Relaxed structures: Fm-3m Au(110) on Pm-3m BaSnO3(110)

2 cells of Au(110) on 1 of BaSnO3(110), with [001] along [001]; the film is strained by +0.3% and +0.3% in the plane and −0.3% along its normal. The learned potential PET-MAD placed the film on the substrate, for up to three pairs of terminations. DFT then relaxed up to 6 Å on each side of the interface, with the rest of the substrate held and the rest of the film rigid, and the same atoms of each slab alone.

The interface (Au16Ba7O21Sn7), relaxed in r2SCAN+rVV10:
51
Lattice="4.1233 0 0 0 5.8312 0 0 0 44.8" pbc="T T F"
O 2.063 4.471 6.588
Ba 0.001 5.684 7.596
O 0.001 2.621 7.74
Sn 2.063 2.974 7.837
O 2.062 1.304 9.036
O 2.058 4.23 9.408
O 4.123 0.017 10.667
Ba 4.121 2.889 10.718
Sn 2.061 5.826 10.671
O 2.062 1.458 12.14
O 2.062 4.373 12.14
Ba 0 0 13.598
O 0 2.916 13.598
Sn 2.062 2.916 13.598
O 2.062 1.458 15.056
O 2.062 4.373 15.056
O 0 0 16.514
Sn 2.062 0 16.514
Ba 0 2.916 16.514
O 2.062 1.458 17.971
O 2.062 4.373 17.971
Ba 0 0 19.429
O 0 2.916 19.429
Sn 2.062 2.916 19.429
O 2.062 1.458 20.887
O 2.062 4.373 20.887
Ba 4.122 2.906 22.335
Sn 2.061 5.825 22.345
O 4.122 0.019 22.363
O 2.06 4.275 23.684
O 2.06 1.387 23.907
Ba 4.121 0.014 25.256
O 4.12 2.8 25.262
Sn 2.059 2.969 25.267
O 2.061 4.696 26.308
Au 2.021 1.904 28.023
Au 2.008 4.827 28.368
Au 4.075 0.506 29.529
Au 4.074 3.314 29.534
Au 2.01 1.913 30.989
Au 2.005 4.834 31.054
Au 4.068 0.467 32.453
Au 4.068 3.357 32.451
Au 2.007 1.909 33.918
Au 2.007 4.825 33.918
Au 4.066 0.451 35.324
Au 4.066 3.367 35.324
Au 2.006 1.905 36.908
Au 2.006 4.82 36.908
Au 4.07 0.446 38.155
Au 4.07 3.361 38.155

The strained slab of Fm-3m Au(110) alone (Au16), relaxed in r2SCAN+rVV10:
16
Lattice="4.1233 0 0 0 5.8312 0 0 0 23.04" pbc="T T F"
Au 2.006 1.877 6.541
Au 2.005 4.791 6.54
Au 4.062 0.418 7.785
Au 4.062 3.333 7.789
Au 1.994 1.872 9.371
Au 1.991 4.789 9.371
Au 4.052 0.417 10.773
Au 4.052 3.333 10.774
Au 1.991 1.876 12.262
Au 1.991 4.791 12.262
Au 4.05 0.418 13.668
Au 4.05 3.333 13.668
Au 1.99 1.871 15.253
Au 1.99 4.787 15.253
Au 4.054 0.412 16.5
Au 4.054 3.328 16.5
